Relaxed structures from a DFT study of these cases:
- atomic H on the Co/Si-terminated CoSi2(110) surface; 1.2 H atoms/nm²
- subsurface interstitial H under the Co/Si-terminated CoSi2(110) surface; 1.2 H atoms/nm²
- inward diffusion of H at the Co/Si-terminated CoSi2(110) surface; 1.2 H atoms/nm²
- outward diffusion of H at the Co/Si-terminated CoSi2(110) surface; 1.2 H atoms/nm²
- the transition state for diffusion of H into the Co/Si-terminated CoSi2(110) surface; 1.2 H atoms/nm²

They can include metastable forms, forms that only their symmetry keeps from distorting, and reference structures, such as a clean host or a free molecule. Many lattices were held, and may come from another functional. Learned potentials proposed many of the starting structures, and made any amorphous part.

A slab (24 Co, 1 H and 48 Si atoms), relaxed in rev-vdW-DF2 with the first 24 atoms held:
73
Lattice="9.2596 0 0 -3.0865 8.73 0 0 0 23" pbc="T T F"
Si 0.772 1.091 5.5
Co 3.086 1.091 5.5
Si 5.401 1.091 5.5
Co 0 3.274 5.5
Si 2.315 3.274 5.5
Si 6.945 3.274 5.5
Si -0.772 5.456 5.5
Si 3.858 5.456 5.5
Co 6.173 5.456 5.5
Si 0.772 7.639 5.5
Co 3.086 7.639 5.5
Si 5.402 7.639 5.5
Co 0 0 7.39
Si 2.315 0 7.39
Si 6.945 0 7.39
Si -0.772 2.183 7.39
Si 3.858 2.183 7.39
Co 6.173 2.183 7.39
Si 0.772 4.365 7.39
Co 3.087 4.365 7.39
Si 5.401 4.365 7.39
Si -2.315 6.548 7.39
Co 0 6.548 7.39
Si 2.315 6.548 7.39
Si 0.771 1.088 9.288
Co 3.085 1.089 9.287
Si 5.401 1.096 9.286
Co 0.003 3.269 9.278
Si 2.32 3.275 9.287
Si 6.945 3.274 9.287
Si -0.774 5.454 9.287
Si 3.859 5.456 9.287
Co 6.173 5.456 9.297
Si 0.768 7.637 9.288
Co 3.081 7.64 9.278
Si 5.4 7.636 9.287
Si 6.948 0.012 11.157
Si 3.861 2.186 11.176
Co 6.17 2.194 11.178
Si 8.485 2.176 11.163
Si 0.782 4.373 11.157
Co 3.098 4.366 11.179
Si 5.412 4.381 11.208
Co -0.008 6.542 11.178
Si 2.31 6.543 11.163
Si 6.94 6.542 11.201
Si -0.777 8.722 11.172
Co 6.17 8.721 11.178
Co 3.083 1.087 13.037
Co 0.001 3.288 13.005
Co 3.099 7.645 13.004
Si 0.769 1.105 13.08
Si 5.409 1.097 13.101
Si 2.318 3.283 13.101
Si 6.949 3.262 13.101
Si -0.761 5.469 13.125
Si 3.846 5.457 13.102
Co 6.182 5.469 13.113
Si 0.786 7.641 13.08
Si 5.41 7.654 13.125
Co -0.002 0.078 14.936
Si -0.767 2.245 14.932
Si 3.844 2.163 14.931
Si 5.365 4.314 14.876
Si 0.759 4.354 14.924
Co 0.074 6.573 14.936
Si 2.373 6.574 14.935
Si 3.851 8.713 14.926
Co 6.169 2.175 14.978
Co 3.081 4.359 14.978
Si -2.283 6.592 14.999
Si -0.778 8.722 14.951
H 6.527 5.962 16.327

A slab (24 Co, 1 H and 48 Si atoms), relaxed in rev-vdW-DF2 with the first 24 atoms held:
73
Lattice="9.2596 0 0 -3.0865 8.73 0 0 0 23" pbc="T T F"
Si 0.772 1.091 5.5
Co 3.086 1.091 5.5
Si 5.401 1.091 5.5
Co 0 3.274 5.5
Si 2.315 3.274 5.5
Si 6.945 3.274 5.5
Si -0.772 5.456 5.5
Si 3.858 5.456 5.5
Co 6.173 5.456 5.5
Si 0.772 7.639 5.5
Co 3.086 7.639 5.5
Si 5.402 7.639 5.5
Co 0 0 7.39
Si 2.315 0 7.39
Si 6.945 0 7.39
Si -0.772 2.183 7.39
Si 3.858 2.183 7.39
Co 6.173 2.183 7.39
Si 0.772 4.365 7.39
Co 3.087 4.365 7.39
Si 5.401 4.365 7.39
Si -2.315 6.548 7.39
Co 0 6.548 7.39
Si 2.315 6.548 7.39
Si 0.771 1.088 9.288
Co 3.087 1.091 9.288
Si 5.402 1.094 9.288
Co 0.003 3.272 9.279
Si 2.317 3.276 9.288
Si 6.944 3.274 9.289
Si -0.772 5.457 9.289
Si 3.859 5.456 9.289
Co 6.173 5.456 9.284
Si 0.769 7.637 9.288
Co 3.084 7.641 9.279
Si 5.402 7.638 9.289
Si 6.947 0.004 11.167
Si 3.862 2.188 11.176
Co 6.173 2.186 11.181
Si 8.486 2.178 11.167
Si 0.775 4.369 11.167
Co 3.09 4.367 11.18
Si 5.403 4.368 11.186
Co -0.003 6.546 11.181
Si 2.312 6.544 11.167
Si 6.943 6.545 11.186
Si -0.776 8.724 11.176
Co 6.172 8.726 11.181
Co 3.086 1.091 13.039
Co -0.002 3.275 13.019
Co 3.088 7.638 13.02
Si 0.765 1.086 13.102
Si 5.408 1.097 13.102
Si 2.318 3.282 13.102
Si 6.941 3.267 13.113
Si -0.766 5.462 13.113
Si 3.853 5.45 13.113
Co 6.173 5.456 13.058
Si 0.768 7.631 13.102
Si 5.406 7.646 13.113
Si 2.322 0.009 14.939
Si -0.761 2.207 14.933
Si 3.852 2.173 14.939
Si 0.753 4.348 14.933
Si 5.403 4.368 14.945
Si 6.943 6.545 14.946
Si 2.334 6.564 14.932
Si 3.849 8.708 14.932
Co 0 0.014 14.975
Co 6.174 2.17 14.975
Co 3.074 4.361 14.975
Co 0.013 6.552 14.975
H 6.173 5.46 16.064

A slab (24 Co, 1 H and 48 Si atoms), relaxed in rev-vdW-DF2 with the first 24 atoms held:
73
Lattice="9.2596 0 0 -3.0865 8.73 0 0 0 23" pbc="T T F"
Si 0.772 1.091 5.5
Co 3.086 1.091 5.5
Si 5.401 1.091 5.5
Co 0 3.274 5.5
Si 2.315 3.274 5.5
Si 6.945 3.274 5.5
Si -0.772 5.456 5.5
Si 3.858 5.456 5.5
Co 6.173 5.456 5.5
Si 0.772 7.639 5.5
Co 3.086 7.639 5.5
Si 5.402 7.639 5.5
Co 0 0 7.39
Si 2.315 0 7.39
Si 6.945 0 7.39
Si -0.772 2.183 7.39
Si 3.858 2.183 7.39
Co 6.173 2.183 7.39
Si 0.772 4.365 7.39
Co 3.087 4.365 7.39
Si 5.401 4.365 7.39
Si -2.315 6.548 7.39
Co 0 6.548 7.39
Si 2.315 6.548 7.39
Si 0.769 1.083 9.289
Co 3.085 1.094 9.287
Si 5.4 1.093 9.285
Co 0.005 3.273 9.282
Si 2.32 3.278 9.287
Si 6.948 3.271 9.284
Si -0.767 5.459 9.29
Si 3.859 5.458 9.283
Co 6.177 5.457 9.293
Si 0.764 7.639 9.289
Co 3.084 7.641 9.285
Si 5.403 7.641 9.289
Si 2.313 0.003 11.183
Si 3.863 2.189 11.172
Co 6.18 2.181 11.172
Si 8.489 2.168 11.161
Si 0.776 4.373 11.165
Co 3.094 4.376 11.172
Si 5.407 4.362 11.173
Si 6.933 6.533 11.194
Co -0.011 6.552 11.185
Si 2.305 6.55 11.167
Si 3.855 8.722 11.179
Co 6.172 8.715 11.187
Co 3.09 1.119 13.04
Co -0.001 3.272 13.014
Si 0.765 1.081 13.111
Si 5.415 1.079 13.066
Si 6.946 3.239 13.104
Si 2.31 3.276 13.069
Si 3.82 5.422 13.115
Co 6.148 5.43 13.1
Si -0.775 5.458 13.087
Si 0.747 7.639 13.11
Co 3.078 7.616 13.059
Si 5.399 7.645 13.103
Si -0.768 2.209 14.947
Si 5.314 4.262 14.88
Si 0.67 4.357 14.935
Si 2.302 6.484 14.912
Si -2.299 6.599 14.886
Si 3.881 8.712 14.922
Co 0.006 0.006 14.975
Si 2.351 0.036 14.968
Si 3.867 2.063 15.017
Co 6.162 2.138 14.956
Co 2.991 4.285 15.003
Co -0.021 6.545 14.969
H 2.796 2.966 15.953

A slab (24 Co, 1 H and 48 Si atoms), relaxed in rev-vdW-DF2 with the first 24 atoms held:
73
Lattice="9.2596 0 0 -3.0865 8.73 0 0 0 23" pbc="T T F"
Si 0.772 1.091 5.5
Co 3.086 1.091 5.5
Si 5.401 1.091 5.5
Co 0 3.274 5.5
Si 2.315 3.274 5.5
Si 6.945 3.274 5.5
Si -0.772 5.456 5.5
Si 3.858 5.456 5.5
Co 6.173 5.456 5.5
Si 0.772 7.639 5.5
Co 3.086 7.639 5.5
Si 5.402 7.639 5.5
Co 0 0 7.39
Si 2.315 0 7.39
Si 6.945 0 7.39
Si -0.772 2.183 7.39
Si 3.858 2.183 7.39
Co 6.173 2.183 7.39
Si 0.772 4.365 7.39
Co 3.087 4.365 7.39
Si 5.401 4.365 7.39
Si -2.315 6.548 7.39
Co 0 6.548 7.39
Si 2.315 6.548 7.39
Si 0.757 1.081 9.295
Co 3.068 1.104 9.295
Si 5.393 1.09 9.286
Co -0.009 3.28 9.271
Si 2.32 3.291 9.295
Si 6.935 3.268 9.284
Si -0.769 5.467 9.284
Si 3.861 5.452 9.29
Co 6.178 5.453 9.287
Si 0.77 7.646 9.286
Co 3.086 7.639 9.287
Si 5.406 7.637 9.29
Si 8.433 2.127 11.107
Si 0.805 4.435 11.107
Si 2.325 0.001 11.191
Si 3.86 2.173 11.191
Co 6.161 2.158 11.184
Si 5.428 4.347 11.176
Co 3.12 4.374 11.2
Si -2.289 6.528 11.176
Co 0.019 6.567 11.184
Si 2.344 6.553 11.187
Si 3.863 8.701 11.187
Co 6.175 8.696 11.2
H 0.996 2.57 11.889
Co 0.139 3.176 12.916
Co 6.252 5.4 13.04
Co 3.139 1.054 13.073
Si 5.455 1.071 13.123
Si 7.026 3.211 13.099
Si -0.686 5.4 13.099
Si 3.922 5.416 13.129
Si 0.808 7.595 13.123
Co 3.138 7.602 13.078
Si 5.46 7.591 13.129
Si 0.819 0.951 13.176
Si 2.462 3.276 13.177
Si 5.477 4.332 14.946
Si -2.259 6.487 14.946
Si 2.362 6.483 14.93
Si 3.935 8.707 14.93
Si 3.939 2.112 14.984
Si -0.641 2.202 14.968
Co 6.271 2.15 14.971
Si 0.797 4.235 14.968
Co 3.17 4.333 15.027
Co 0.063 6.466 14.971
Co -3.028 8.662 15.027
Si -0.678 8.677 14.985

A slab (24 Co, 1 H and 48 Si atoms), relaxed in rev-vdW-DF2 with the first 24 atoms held:
73
Lattice="9.2596 0 0 -3.0865 8.73 0 0 0 23" pbc="T T F"
Si 0.772 1.091 5.5
Co 3.086 1.091 5.5
Si 5.401 1.091 5.5
Co 0 3.274 5.5
Si 2.315 3.274 5.5
Si 6.945 3.274 5.5
Si -0.772 5.456 5.5
Si 3.858 5.456 5.5
Co 6.173 5.456 5.5
Si 0.772 7.639 5.5
Co 3.086 7.639 5.5
Si 5.402 7.639 5.5
Co 0 0 7.39
Si 2.315 0 7.39
Si 6.945 0 7.39
Si -0.772 2.183 7.39
Si 3.858 2.183 7.39
Co 6.173 2.183 7.39
Si 0.772 4.365 7.39
Co 3.087 4.365 7.39
Si 5.401 4.365 7.39
Si -2.315 6.548 7.39
Co 0 6.548 7.39
Si 2.315 6.548 7.39
Si -0.783 5.439 9.211
Si 0.771 1.079 9.294
Co 3.089 1.066 9.299
Si 5.406 1.098 9.295
Co 0.014 3.267 9.286
Si 2.337 3.263 9.286
Si 6.946 3.275 9.288
Si 3.847 5.451 9.294
Co 6.162 5.467 9.286
Si 0.747 7.604 9.318
Co 3.062 7.632 9.298
Si 5.384 7.656 9.286
Si 6.933 0.01 11.178
Co 9.242 0.024 11.195
Si -0.764 2.202 11.197
Si 3.873 2.175 11.178
Co 6.187 2.202 11.187
Si 0.845 4.279 11.189
Co 3.116 4.356 11.195
Si 5.418 4.379 11.197
Co -0.077 6.438 11.216
Si 2.283 6.527 11.181
Si 6.84 6.588 11.189
Si -0.78 8.693 11.181
H -0.928 5.236 11.251
Co 3.085 1.07 13.023
Co 3.068 7.629 13.024
Si 0.77 1.075 13.125
Si 5.406 1.096 13.109
Co 0.017 3.278 13.096
Si 2.345 3.269 13.131
Si 6.941 3.267 13.122
Si 3.845 5.449 13.125
Co 6.173 5.474 13.096
Si 0.753 7.611 13.125
Si 5.388 7.664 13.131
Si -0.769 5.458 13.26
Si 8.466 2.167 14.94
Si 5.395 4.339 14.941
Si 2.33 0.041 14.977
Co 9.253 0.008 14.996
Si 3.836 2.143 14.961
Co 6.165 2.17 14.981
Si 0.802 4.381 14.967
Co 3.098 4.36 14.996
Si -2.308 6.581 14.967
Co 0.023 6.579 15.046
Si 2.35 6.575 14.977
Si 3.83 8.695 14.961

A slab (24 Co, 1 H and 48 Si atoms), relaxed in rev-vdW-DF2 with the first 24 atoms held:
73
Lattice="9.2596 0 0 -3.0865 8.73 0 0 0 23" pbc="T T F"
Si 0.772 1.091 5.5
Co 3.086 1.091 5.5
Si 5.401 1.091 5.5
Co 0 3.274 5.5
Si 2.315 3.274 5.5
Si 6.945 3.274 5.5
Si -0.772 5.456 5.5
Si 3.858 5.456 5.5
Co 6.173 5.456 5.5
Si 0.772 7.639 5.5
Co 3.086 7.639 5.5
Si 5.402 7.639 5.5
Co 0 0 7.39
Si 2.315 0 7.39
Si 6.945 0 7.39
Si -0.772 2.183 7.39
Si 3.858 2.183 7.39
Co 6.173 2.183 7.39
Si 0.772 4.365 7.39
Co 3.087 4.365 7.39
Si 5.401 4.365 7.39
Si -2.315 6.548 7.39
Co 0 6.548 7.39
Si 2.315 6.548 7.39
Si 0.769 1.1 9.286
Co 3.085 1.092 9.291
Si 5.406 1.089 9.29
Co -0.02 3.288 9.292
Si 2.305 3.274 9.286
Si 6.929 3.264 9.296
Si 3.848 5.45 9.284
Si -0.768 5.475 9.296
Co 6.163 5.463 9.273
Si 0.775 7.636 9.29
Co 3.092 7.635 9.285
Si 5.404 7.65 9.284
Si 5.342 4.309 11.109
Si -2.282 6.622 11.109
Co 0.019 0.023 11.185
Si 2.343 0.01 11.193
Co 6.17 2.148 11.201
Si -0.767 2.186 11.186
Si 3.858 2.153 11.193
Co 3.071 4.34 11.185
Si 0.77 4.359 11.186
Si 2.34 6.53 11.173
Co 0.031 6.562 11.201
Si 3.883 8.712 11.173
H 7.159 4.759 11.884
Co 6.307 5.362 12.916
Co 3.161 7.587 13.036
Si 5.459 1.045 13.128
Si 0.798 1.055 13.123
Co 3.134 1.058 13.097
Co 0.047 3.241 13.063
Si 2.357 3.261 13.123
Si 3.935 5.399 13.098
Si 0.834 7.6 13.128
Si 5.481 7.586 13.098
Si 6.989 3.139 13.175
Si -0.629 5.46 13.175
Si 3.948 2.191 14.913
Si 2.383 6.524 14.944
Si -0.749 8.643 14.913
Si 3.903 8.673 14.944
Si -0.673 2.145 14.99
Co 6.233 2.12 15.026
Si 0.84 4.285 14.991
Co 3.174 4.344 14.97
Si 5.525 4.391 14.972
Si 6.962 6.422 14.972
Co 0.079 6.512 15.027
Co -3.037 8.654 14.971

A slab (24 Co, 1 H and 48 Si atoms), relaxed in rev-vdW-DF2 with the first 24 atoms held:
73
Lattice="9.2596 0 0 -3.0865 8.73 0 0 0 23" pbc="T T F"
Si 0.772 1.091 5.5
Co 3.086 1.091 5.5
Si 5.401 1.091 5.5
Co 0 3.274 5.5
Si 2.315 3.274 5.5
Si 6.945 3.274 5.5
Si -0.772 5.456 5.5
Si 3.858 5.456 5.5
Co 6.173 5.456 5.5
Si 0.772 7.639 5.5
Co 3.086 7.639 5.5
Si 5.402 7.639 5.5
Co 0 0 7.39
Si 2.315 0 7.39
Si 6.945 0 7.39
Si -0.772 2.183 7.39
Si 3.858 2.183 7.39
Co 6.173 2.183 7.39
Si 0.772 4.365 7.39
Co 3.087 4.365 7.39
Si 5.401 4.365 7.39
Si -2.315 6.548 7.39
Co 0 6.548 7.39
Si 2.315 6.548 7.39
Co 6.161 5.472 9.247
Si 0.781 1.07 9.302
Co 3.106 1.091 9.305
Si 5.427 1.129 9.333
Co -0.005 3.261 9.287
Si 2.309 3.262 9.284
Si 6.942 3.268 9.286
Si -0.77 5.446 9.283
Si 3.811 5.487 9.25
Si 0.77 7.626 9.295
Si 5.408 7.648 9.288
Co 3.086 7.676 9.306
Si 5.264 4.418 10.994
Si 6.968 0.008 11.203
Si -0.713 2.136 11.194
Si 3.883 2.159 11.204
Si 0.765 4.311 11.205
Co 3.056 4.343 11.174
Si -2.292 6.507 11.163
Co 0.017 6.505 11.187
Si 2.327 6.526 11.172
Co -3.06 8.68 11.202
Si -0.742 8.695 11.185
Co 6.225 2.245 11.276
H 6.49 3.854 12.022
Co 6.258 5.228 12.949
Co 3.165 7.556 13.049
Si 0.831 0.981 13.143
Co 3.167 1.013 13.064
Co 0.093 3.157 13.079
Si 2.392 3.211 13.126
Si 3.923 5.348 13.116
Si -0.676 5.362 13.121
Si 0.832 7.547 13.116
Si 5.494 7.499 13.1
Si 5.486 1.03 13.166
Si 7.138 3.049 13.417
Si 6.966 6.329 14.943
Si 2.371 6.439 14.924
Si -0.677 8.616 14.933
Si 3.938 2.074 14.975
Si 0.842 4.211 15.016
Co 3.178 4.27 14.988
Si 5.504 4.298 15.013
Co 0.061 6.434 14.977
Co -2.987 8.551 14.976
Si 3.953 8.602 14.955
Co 6.248 2.016 15.127
Si -0.565 2.062 15.12

A slab (24 Co, 1 H and 48 Si atoms), relaxed in rev-vdW-DF2 with the first 24 atoms held:
73
Lattice="9.2596 0 0 -3.0865 8.73 0 0 0 23" pbc="T T F"
Si 0.772 1.091 5.5
Co 3.086 1.091 5.5
Si 5.401 1.091 5.5
Co 0 3.274 5.5
Si 2.315 3.274 5.5
Si 6.945 3.274 5.5
Si -0.772 5.456 5.5
Si 3.858 5.456 5.5
Co 6.173 5.456 5.5
Si 0.772 7.639 5.5
Co 3.086 7.639 5.5
Si 5.402 7.639 5.5
Co 0 0 7.39
Si 2.315 0 7.39
Si 6.945 0 7.39
Si -0.772 2.183 7.39
Si 3.858 2.183 7.39
Co 6.173 2.183 7.39
Si 0.772 4.365 7.39
Co 3.087 4.365 7.39
Si 5.401 4.365 7.39
Si -2.315 6.548 7.39
Co 0 6.548 7.39
Si 2.315 6.548 7.39
Si 0.774 1.089 9.29
Co 3.091 1.088 9.29
Si 5.403 1.102 9.284
Co -0.002 3.275 9.285
Si 2.318 3.272 9.29
Si 6.942 3.282 9.287
Si 3.844 5.445 9.296
Si -0.78 5.457 9.287
Co 6.155 5.469 9.295
Si 0.762 7.634 9.284
Co 3.078 7.645 9.271
Si 5.407 7.656 9.296
Si 6.979 0.071 11.107
Si 2.26 6.492 11.106
Co 0.034 0.011 11.201
Si -0.746 2.189 11.184
Si 3.882 2.162 11.18
Co 6.189 2.201 11.184
Si 0.774 4.339 11.183
Co 3.088 4.33 11.201
Si 5.41 4.366 11.191
Si -2.313 6.539 11.191
Co -0.012 6.526 11.184
Si -0.744 8.715 11.18
H 4.081 6.935 11.888
Co 3.224 7.542 12.915
Co 3.163 1.037 13.054
Si 5.489 1.035 13.098
Si 0.829 1.057 13.129
Co 0.049 3.239 13.068
Si 2.367 3.232 13.129
Si 6.98 3.233 13.123
Si -0.721 5.436 13.123
Co 6.223 5.421 13.07
Si 0.854 7.576 13.098
Si 3.904 5.317 13.178
Si 5.548 7.642 13.178
Si -0.715 2.135 14.94
Si 3.926 2.144 14.934
Si 0.836 4.328 14.941
Si -0.712 8.68 14.934
Co 6.239 2.105 14.97
Co 3.139 4.302 15.028
Si 5.496 4.322 14.994
Si -2.243 6.473 14.994
Co 0.095 6.512 14.97
Si 2.44 6.57 14.965
Si 3.879 8.605 14.965
Co -3.01 8.702 15.028

A slab (24 Co, 1 H and 48 Si atoms), relaxed in rev-vdW-DF2 with the first 24 atoms held:
73
Lattice="9.2596 0 0 -3.0865 8.73 0 0 0 23" pbc="T T F"
Si 0.772 1.091 5.5
Co 3.086 1.091 5.5
Si 5.401 1.091 5.5
Co 0 3.274 5.5
Si 2.315 3.274 5.5
Si 6.945 3.274 5.5
Si -0.772 5.456 5.5
Si 3.858 5.456 5.5
Co 6.173 5.456 5.5
Si 0.772 7.639 5.5
Co 3.086 7.639 5.5
Si 5.402 7.639 5.5
Co 0 0 7.39
Si 2.315 0 7.39
Si 6.945 0 7.39
Si -0.772 2.183 7.39
Si 3.858 2.183 7.39
Co 6.173 2.183 7.39
Si 0.772 4.365 7.39
Co 3.087 4.365 7.39
Si 5.401 4.365 7.39
Si -2.315 6.548 7.39
Co 0 6.548 7.39
Si 2.315 6.548 7.39
Si 0.771 1.083 9.291
Co 3.089 1.091 9.284
Si 5.407 1.102 9.297
Co -0.005 3.269 9.286
Si 2.312 3.272 9.283
Si 6.936 3.265 9.297
Si -0.77 5.455 9.284
Si 3.859 5.459 9.283
Co 6.174 5.454 9.284
Si 0.773 7.638 9.284
Co 3.089 7.645 9.286
Si 5.409 7.642 9.291
Co 0.001 -0.001 11.185
Si 6.949 0.008 11.175
Si 3.858 2.179 11.178
Co 6.166 2.188 11.208
Si 8.482 2.176 11.175
Si 0.772 4.363 11.17
Co 3.087 4.365 11.168
Si 5.404 4.367 11.178
Co 0.007 6.542 11.172
Si 2.317 6.547 11.17
Si -2.306 6.551 11.169
Si -0.772 8.72 11.169
Co 3.09 1.064 13.032
Si 2.284 3.234 13.044
Co -0.011 3.261 13.035
Si 3.885 5.498 13.044
Co 6.2 5.462 13.032
Co 3.095 7.653 13.034
Si 0.775 1.062 13.118
Si 5.412 1.107 13.147
Si 6.933 3.258 13.147
Si -0.745 5.457 13.104
Si 0.78 7.613 13.103
Si 5.43 7.645 13.118
H 4.194 3.582 14.021
Si -0.729 2.187 14.946
Si 0.839 4.34 14.929
Co 3.197 4.287 14.873
Si 2.362 6.494 14.93
Si 3.867 8.687 14.947
Co 6.218 2.15 15.04
Si -2.294 6.533 14.959
Co 0.039 6.52 14.958
Co -3.077 8.723 14.995
Si -0.751 8.716 14.958
Si 3.866 1.992 15.063
Si 5.584 4.421 15.063

A slab (24 Co, 1 H and 48 Si atoms), relaxed in rev-vdW-DF2 with the first 24 atoms held:
73
Lattice="9.2596 0 0 -3.0865 8.73 0 0 0 23" pbc="T T F"
Si 0.772 1.091 5.5
Co 3.086 1.091 5.5
Si 5.401 1.091 5.5
Co 0 3.274 5.5
Si 2.315 3.274 5.5
Si 6.945 3.274 5.5
Si -0.772 5.456 5.5
Si 3.858 5.456 5.5
Co 6.173 5.456 5.5
Si 0.772 7.639 5.5
Co 3.086 7.639 5.5
Si 5.402 7.639 5.5
Co 0 0 7.39
Si 2.315 0 7.39
Si 6.945 0 7.39
Si -0.772 2.183 7.39
Si 3.858 2.183 7.39
Co 6.173 2.183 7.39
Si 0.772 4.365 7.39
Co 3.087 4.365 7.39
Si 5.401 4.365 7.39
Si -2.315 6.548 7.39
Co 0 6.548 7.39
Si 2.315 6.548 7.39
Si 0.772 1.094 9.282
Co 3.087 1.093 9.274
Si 5.405 1.1 9.294
Co 0 3.274 9.29
Si 2.323 3.283 9.296
Si 6.938 3.267 9.294
Si 3.852 5.446 9.296
Si -0.772 5.456 9.282
Co 6.171 5.455 9.274
Si 0.772 7.639 9.282
Co 3.086 7.639 9.29
Si 5.399 7.638 9.282
Si -2.298 6.572 11.139
Si -0.789 8.706 11.139
Si 6.93 0.006 11.189
Co 9.239 0.015 11.17
Si 3.843 2.164 11.184
Co 6.159 2.193 11.2
Si 8.477 2.194 11.189
Si 0.78 4.354 11.189
Co 3.099 4.356 11.205
Si 5.414 4.385 11.184
Co 0.02 6.533 11.171
Si 2.328 6.543 11.189
Co 3.036 1.02 13.013
Co 6.223 5.528 13.013
Si 0.741 1.079 13.101
Si 5.349 1.088 13.094
Si 2.329 3.225 13.1
Co -0.001 3.274 13.07
Si 6.93 3.324 13.094
Si -0.742 5.469 13.101
Si 3.909 5.459 13.1
Si 0.77 7.607 13.101
Co 3.086 7.639 13.069
Si 5.402 7.672 13.101
H 4.616 3.283 14.351
Si 6.855 0.115 14.942
Co 9.175 0.06 14.95
Si 8.348 2.227 14.941
Co 5.934 2.351 14.949
Si 0.908 4.32 14.943
Si 2.403 6.435 14.943
Co 3.328 4.195 14.959
Co 0.085 6.487 14.951
Si -2.262 6.622 14.969
Si -0.824 8.655 14.969
Si 3.635 1.865 15.105
Si 5.627 4.681 15.105

A slab (24 Co, 1 H and 48 Si atoms), relaxed in rev-vdW-DF2 with the first 24 atoms held:
73
Lattice="9.2596 0 0 -3.0865 8.73 0 0 0 23" pbc="T T F"
Si 0.772 1.091 5.5
Co 3.086 1.091 5.5
Si 5.401 1.091 5.5
Co 0 3.274 5.5
Si 2.315 3.274 5.5
Si 6.945 3.274 5.5
Si -0.772 5.456 5.5
Si 3.858 5.456 5.5
Co 6.173 5.456 5.5
Si 0.772 7.639 5.5
Co 3.086 7.639 5.5
Si 5.402 7.639 5.5
Co 0 0 7.39
Si 2.315 0 7.39
Si 6.945 0 7.39
Si -0.772 2.183 7.39
Si 3.858 2.183 7.39
Co 6.173 2.183 7.39
Si 0.772 4.365 7.39
Co 3.087 4.365 7.39
Si 5.401 4.365 7.39
Si -2.315 6.548 7.39
Co 0 6.548 7.39
Si 2.315 6.548 7.39
Si 6.992 3.239 9.247
Co 6.192 5.456 9.246
Si 0.762 1.083 9.297
Co 3.082 1.101 9.307
Si 5.395 1.077 9.28
Co 0.037 3.283 9.301
Si 2.345 3.303 9.333
Si 3.852 5.446 9.301
Si -0.764 5.464 9.289
Si 0.751 7.632 9.305
Co 3.077 7.624 9.285
Si 5.392 7.637 9.283
Si 5.508 4.265 10.983
Si 2.282 0.012 11.195
Co 6.166 2.148 11.165
Si 3.833 2.174 11.206
Si 8.469 2.178 11.165
Si 0.775 4.381 11.201
Co -0.051 6.548 11.204
Si 6.895 6.544 11.181
Si 2.267 6.566 11.19
Si 3.82 8.705 11.196
Co 6.139 8.722 11.186
Co 3.13 4.401 11.285
H 4.537 4.802 12.251
Co -0.093 3.305 13.037
Co 5.95 5.429 12.972
Si 0.665 1.111 13.113
Co 2.996 1.131 13.097
Si 5.333 1.137 13.12
Si 6.845 3.278 13.115
Si -0.92 5.479 13.103
Si 0.663 7.641 13.14
Co 2.957 7.686 13.062
Si 5.292 7.67 13.111
Si 2.221 3.328 13.177
Si 3.587 5.585 13.419
Si 8.393 2.208 14.942
Si 3.767 2.26 14.949
Si -0.932 8.723 14.903
Si 6.78 0.004 15.01
Co 9.129 0.008 14.966
Co 6.073 2.229 14.988
Si 0.615 4.373 14.971
Si 5.315 4.434 15.043
Si 6.749 6.489 14.951
Co -0.181 6.559 14.979
Co 2.912 4.393 15.125
Si 2.144 6.712 15.127

A slab (24 Co, 1 H and 48 Si atoms), relaxed in rev-vdW-DF2 with the first 24 atoms held:
73
Lattice="9.2596 0 0 -3.0865 8.73 0 0 0 23" pbc="T T F"
Si 0.772 1.091 5.5
Co 3.086 1.091 5.5
Si 5.401 1.091 5.5
Co 0 3.274 5.5
Si 2.315 3.274 5.5
Si 6.945 3.274 5.5
Si -0.772 5.456 5.5
Si 3.858 5.456 5.5
Co 6.173 5.456 5.5
Si 0.772 7.639 5.5
Co 3.086 7.639 5.5
Si 5.402 7.639 5.5
Co 0 0 7.39
Si 2.315 0 7.39
Si 6.945 0 7.39
Si -0.772 2.183 7.39
Si 3.858 2.183 7.39
Co 6.173 2.183 7.39
Si 0.772 4.365 7.39
Co 3.087 4.365 7.39
Si 5.401 4.365 7.39
Si -2.315 6.548 7.39
Co 0 6.548 7.39
Si 2.315 6.548 7.39
Si 0.768 1.081 9.296
Co 3.085 1.092 9.302
Si 5.402 1.094 9.289
Co 0 3.271 9.282
Si 2.315 3.276 9.289
Si 6.946 3.269 9.285
Si -0.772 5.458 9.289
Si 3.852 5.457 9.283
Co 6.176 5.462 9.271
Si 0.761 7.633 9.296
Co 3.083 7.64 9.283
Si 5.401 7.64 9.289
Si 5.39 4.351 11.107
Si 2.319 0.01 11.203
Si -0.764 2.167 11.163
Si 3.854 2.182 11.193
Co 6.176 2.179 11.186
Si 0.764 4.373 11.166
Co 3.079 4.371 11.183
Co -0.026 6.549 11.195
Si 6.923 6.522 11.203
Si 2.294 6.554 11.164
Si 3.865 8.727 11.168
Co 6.178 8.708 11.196
Co 0.03 3.263 13.02
Co 6.1 5.364 13.037
Co 3.06 7.668 13.023
Si 0.757 1.078 13.112
Co 3.097 1.11 13.114
Si 5.428 1.119 13.13
Si 7.01 3.204 13.108
Si 2.327 3.31 13.125
Si -0.798 5.446 13.116
Si 3.76 5.5 13.106
Si 0.759 7.622 13.113
Si 5.393 7.616 13.118
H 5.261 4.183 13.43
Si 3.929 2.284 14.903
Si 0.761 4.333 14.946
Si -0.826 8.657 14.885
Si -0.707 2.199 14.972
Co 6.228 2.194 15.007
Co 3.079 4.42 15.003
Co -0.025 6.525 14.972
Si 6.882 6.465 14.987
Si 2.304 6.612 14.976
Si 3.827 8.709 14.952
Co 6.156 8.705 14.973
Si 5.454 4.436 15.266
